Relaxed structures from a DFT study of the reaction Ge2H6(g) + H* → GeH3* + GeH4(g) (exchange with a surface group; the molecule's Ge atom gives one of its own H atoms to the leaving group, and takes the surface's) at a surface Si atom on H-covered Si(110)

They can include metastable forms and reference structures, such as a clean host or a free molecule. Learned potentials proposed many of the starting structures, and made any amorphous part.

A slab (Ge2H30Si60), relaxed in r2SCAN+rVV10 with the first 24 atoms held:
92
Lattice="11.5311 0 0 0 10.8716 0 0 0 27.5" pbc="T T F"
H 0 0.499 6
H 3.844 0.499 6
H 7.687 0.499 6
H 1.922 3.578 6
H 5.766 3.578 6
H 9.609 3.578 6
H 0 5.934 6
H 3.844 5.934 6
H 7.687 5.934 6
H 1.922 9.014 6
H 5.766 9.014 6
H 9.609 9.014 6
Si 0 1.359 7.217
Si 3.844 1.359 7.217
Si 7.687 1.359 7.217
Si 1.922 2.718 7.217
Si 5.766 2.718 7.217
Si 9.609 2.718 7.217
Si 0 6.795 7.217
Si 3.844 6.795 7.217
Si 7.687 6.795 7.217
Si 1.922 8.154 7.217
Si 5.766 8.154 7.217
Si 9.609 8.154 7.217
Si -0.001 -0.001 9.13
Si 1.921 4.078 9.13
Si 5.765 4.079 9.127
Si 9.609 4.078 9.13
Si 0 5.435 9.13
Si 3.843 5.435 9.129
Si 7.687 5.436 9.13
Si 1.921 9.513 9.13
Si 5.765 9.513 9.131
Si 9.609 9.513 9.13
Si 3.843 10.87 9.13
Si 7.687 10.87 9.129
Si 3.843 1.358 11.049
Si 7.687 1.358 11.045
Si 11.53 1.359 11.049
Si 1.921 2.716 11.048
Si 5.765 2.716 11.042
Si 9.608 2.717 11.048
Si 0 6.796 11.049
Si 3.843 6.796 11.047
Si 7.686 6.796 11.049
Si 1.922 8.155 11.049
Si 9.609 8.153 11.049
Si 5.765 8.155 11.051
Si 3.844 0.003 12.973
Si 7.687 0.001 12.966
Si 11.529 0 12.969
Si 1.921 4.077 12.966
Si 5.765 4.075 12.959
Si 9.608 4.076 12.967
Si 3.843 5.434 12.964
Si 7.686 5.435 12.967
Si 11.53 5.436 12.968
Si 1.921 9.515 12.969
Si 5.765 9.512 12.974
Si 9.607 9.512 12.969
Si -0.001 1.368 14.88
Si 3.841 1.372 14.886
Si 7.691 1.365 14.879
Si 1.919 2.714 14.88
Si 5.768 2.707 14.868
Si 9.609 2.711 14.88
Si 3.84 6.8 14.875
Si 7.685 6.798 14.881
Si 11.53 6.803 14.879
Si 1.92 8.145 14.877
Si 5.764 8.141 14.885
Si 9.606 8.143 14.88
H 0 0.494 16.093
H 3.841 0.496 16.097
H 7.692 0.477 16.08
H 1.913 3.593 16.089
H 5.775 3.612 16.06
H 9.61 3.589 16.091
H 0.001 5.929 16.092
H 3.83 5.921 16.083
H 7.689 5.919 16.092
H 1.923 9.017 16.092
H 5.763 9.015 16.099
H 9.606 9.016 16.093
H 5.775 1.264 18.042
H 7.757 2.732 18.127
H 3.708 4.04 18.068
H 5.682 5.522 18.171
Ge 6.433 2.406 18.811
Ge 4.994 4.334 18.834
H 6.726 1.925 20.228
H 4.627 4.722 20.263

A slab (Ge2H30Si60), relaxed in r2SCAN+rVV10 with the first 24 atoms held:
92
Lattice="11.5311 0 0 0 10.8716 0 0 0 27.5" pbc="T T F"
H 0 0.499 6
H 3.844 0.499 6
H 7.687 0.499 6
H 1.922 3.578 6
H 5.766 3.578 6
H 9.609 3.578 6
H 0 5.934 6
H 3.844 5.934 6
H 7.687 5.934 6
H 1.922 9.014 6
H 5.766 9.014 6
H 9.609 9.014 6
Si 0 1.359 7.217
Si 3.844 1.359 7.217
Si 7.687 1.359 7.217
Si 1.922 2.718 7.217
Si 5.766 2.718 7.217
Si 9.609 2.718 7.217
Si 0 6.795 7.217
Si 3.844 6.795 7.217
Si 7.687 6.795 7.217
Si 1.922 8.154 7.217
Si 5.766 8.154 7.217
Si 9.609 8.154 7.217
Si 7.687 -0.001 9.128
Si 1.922 4.078 9.127
Si 5.766 4.077 9.131
Si 9.609 4.078 9.13
Si 0 5.436 9.129
Si 3.844 5.435 9.13
Si 7.687 5.436 9.131
Si 1.923 9.513 9.131
Si 5.765 9.513 9.13
Si 9.609 9.513 9.13
Si 0 10.87 9.13
Si 3.844 10.87 9.129
Si 0 1.359 11.048
Si 3.844 1.359 11.047
Si 7.688 1.359 11.046
Si 1.922 2.717 11.043
Si 9.61 2.718 11.049
Si 0.001 6.796 11.047
Si 9.609 8.152 11.048
Si 5.766 2.718 11.051
Si 3.846 6.793 11.05
Si 7.686 6.794 11.051
Si 1.924 8.153 11.05
Si 5.765 8.155 11.05
Si 0.001 -0.001 12.968
Si 3.843 0.005 12.969
Si 1.922 4.078 12.959
Si 5.767 4.07 12.977
Si 9.61 4.078 12.968
Si 0.001 5.437 12.966
Si 3.846 5.433 12.97
Si 7.686 5.434 12.971
Si 1.923 9.513 12.97
Si 5.764 9.515 12.971
Si 9.61 9.511 12.967
Si 7.689 10.87 12.962
Si 0.001 1.368 14.878
Si 3.836 1.371 14.883
Si 7.697 1.359 14.874
Si 1.916 2.718 14.87
Si 5.771 2.698 14.891
Si 9.61 2.711 14.877
Si 0.001 6.802 14.878
Si 3.845 6.801 14.881
Si 7.688 6.804 14.881
Si 1.923 8.144 14.881
Si 5.765 8.147 14.882
Si 9.611 8.145 14.878
H 0.006 0.498 16.094
H 3.817 0.484 16.086
H 7.72 0.47 16.075
H 1.901 3.611 16.067
H 5.782 3.575 16.102
H 9.606 3.582 16.092
H -0.001 5.927 16.091
H 3.845 5.923 16.093
H 7.688 5.931 16.095
H 1.923 9.016 16.095
H 5.764 9.023 16.095
H 9.612 9.018 16.092
H 5.897 0.768 17.739
H 3.739 3.905 17.955
H 2.425 1.854 18.399
Ge 3.566 2.728 18.907
Ge 5.593 1.459 19.062
H 6.768 2.365 19.412
H 5.467 0.393 20.144
H 3.182 3.273 20.279

A slab (Ge2H30Si60), relaxed in r2SCAN+rVV10 with the first 24 atoms held:
92
Lattice="11.5311 0 0 0 10.8716 0 0 0 27.5" pbc="T T F"
H 0 0.499 6
H 3.844 0.499 6
H 7.687 0.499 6
H 1.922 3.578 6
H 5.766 3.578 6
H 9.609 3.578 6
H 0 5.934 6
H 3.844 5.934 6
H 7.687 5.934 6
H 1.922 9.014 6
H 5.766 9.014 6
H 9.609 9.014 6
Si 0 1.359 7.217
Si 3.844 1.359 7.217
Si 7.687 1.359 7.217
Si 1.922 2.718 7.217
Si 5.766 2.718 7.217
Si 9.609 2.718 7.217
Si 0 6.795 7.217
Si 3.844 6.795 7.217
Si 7.687 6.795 7.217
Si 1.922 8.154 7.217
Si 5.766 8.154 7.217
Si 9.609 8.154 7.217
Si 3.844 -0.001 9.13
Si 7.687 -0.001 9.131
Si 1.922 4.078 9.13
Si 5.765 4.078 9.129
Si 9.609 4.078 9.127
Si 0 5.436 9.13
Si 3.844 5.435 9.13
Si 7.687 5.435 9.129
Si 1.922 9.514 9.129
Si 5.765 9.514 9.13
Si 9.609 9.514 9.13
Si 0 10.87 9.129
Si 0 1.358 11.048
Si 3.842 1.359 11.048
Si 7.687 1.359 11.05
Si 1.921 2.717 11.048
Si 5.765 2.717 11.047
Si 9.609 2.716 11.043
Si 0 6.797 11.048
Si 3.844 6.796 11.048
Si 7.687 6.796 11.046
Si 1.922 8.154 11.048
Si 5.766 8.156 11.049
Si 9.608 8.155 11.05
Si 3.843 0 12.969
Si 7.688 0.007 12.976
Si 1.921 4.077 12.967
Si 5.765 4.076 12.965
Si 9.61 4.077 12.958
Si -0.001 5.436 12.966
Si 3.843 5.436 12.967
Si 7.687 5.434 12.963
Si 1.922 9.511 12.968
Si 5.767 9.516 12.97
Si 9.606 9.513 12.973
Si -0.001 10.869 12.967
Si 0.002 1.366 14.875
Si 3.845 1.369 14.879
Si 7.69 1.38 14.889
Si 1.922 2.71 14.878
Si 5.763 2.716 14.88
Si 9.618 2.715 14.868
Si 3.842 6.803 14.879
Si 7.683 6.799 14.874
Si 11.528 6.8 14.88
Si 1.919 8.143 14.879
Si 5.764 8.145 14.877
Si 9.605 8.14 14.882
H 3.845 0.495 16.092
H 7.694 0.503 16.101
H 11.526 0.496 16.091
H 1.919 3.583 16.092
H 5.748 3.6 16.086
H 9.644 3.609 16.065
H 3.845 5.929 16.092
H 7.674 5.917 16.081
H 11.529 5.924 16.092
H 1.919 9.017 16.091
H 5.768 9.016 16.093
H 9.603 9.012 16.097
H 7.678 3.036 17.93
H 8.949 5.148 18.16
Ge 8.524 3.875 18.883
H 9.779 3.084 19.239
H 5.951 5.096 20.452
Ge 7.258 4.417 20.846
H 6.928 3.158 21.638
H 8.042 5.364 21.747

A slab (GeH26Si60), relaxed in r2SCAN+rVV10 with the first 24 atoms held:
87
Lattice="11.5311 0 0 0 10.8716 0 0 0 27.5" pbc="T T F"
H 0 0.499 6
H 3.844 0.499 6
H 7.687 0.499 6
H 1.922 3.578 6
H 5.766 3.578 6
H 9.609 3.578 6
H 0 5.934 6
H 3.844 5.934 6
H 7.687 5.934 6
H 1.922 9.014 6
H 5.766 9.014 6
H 9.609 9.014 6
Si 0 1.359 7.217
Si 3.844 1.359 7.217
Si 7.687 1.359 7.217
Si 1.922 2.718 7.217
Si 5.766 2.718 7.217
Si 9.609 2.718 7.217
Si 0 6.795 7.217
Si 3.844 6.795 7.217
Si 7.687 6.795 7.217
Si 1.922 8.154 7.217
Si 5.766 8.154 7.217
Si 9.609 8.154 7.217
Si 0 -0.001 9.129
Si 3.846 0.001 9.13
Si 7.685 0.002 9.131
Si 1.924 4.079 9.128
Si 5.765 4.075 9.139
Si 9.608 4.077 9.129
Si -0.001 5.432 9.127
Si 3.845 5.434 9.129
Si 7.686 5.433 9.128
Si 1.923 9.514 9.129
Si 5.765 9.513 9.131
Si 9.608 9.515 9.128
Si 0.002 1.366 11.042
Si 3.846 1.36 11.049
Si 7.684 1.363 11.049
Si 1.925 2.72 11.045
Si 9.608 2.719 11.049
Si 3.844 6.793 11.047
Si 7.687 6.791 11.046
Si 11.529 6.79 11.044
Si 1.918 8.148 11.042
Si 5.766 8.15 11.047
Si 9.609 8.15 11.043
Si 5.765 2.726 11.073
Si 9.616 9.523 12.95
Si 0.002 0.009 12.957
Si 1.921 4.077 12.966
Si 5.763 4.088 13.007
Si 9.608 4.076 12.971
Si -0.001 5.436 12.968
Si 3.839 5.441 12.972
Si 7.691 5.441 12.972
Si 1.915 9.51 12.956
Si 5.768 9.503 12.969
Si 3.84 10.855 12.954
Si 7.687 10.867 12.96
Si 3.841 1.348 14.856
Si 7.678 1.359 14.869
Si 11.528 1.366 14.874
Si 1.923 2.702 14.871
Si 5.754 2.699 14.912
Si 9.601 2.704 14.878
Si 0.003 6.81 14.874
Si 3.838 6.813 14.878
Si 7.717 6.826 14.867
Si 5.773 8.14 14.888
Si 1.92 8.157 14.873
Si 9.627 8.172 14.862
H 0.001 0.487 16.083
H 3.84 0.486 16.079
H 7.679 0.489 16.085
H 1.924 3.578 16.082
H 9.595 3.576 16.094
H 3.806 5.937 16.089
H 11.524 5.943 16.092
H 7.781 5.959 16.079
H 1.915 9.034 16.083
H 5.771 9.02 16.097
H 9.626 9.045 16.076
Ge 5.617 3.635 17.11
H 6.145 5.052 17.279
H 4.159 3.608 17.568
H 6.415 2.706 18.026
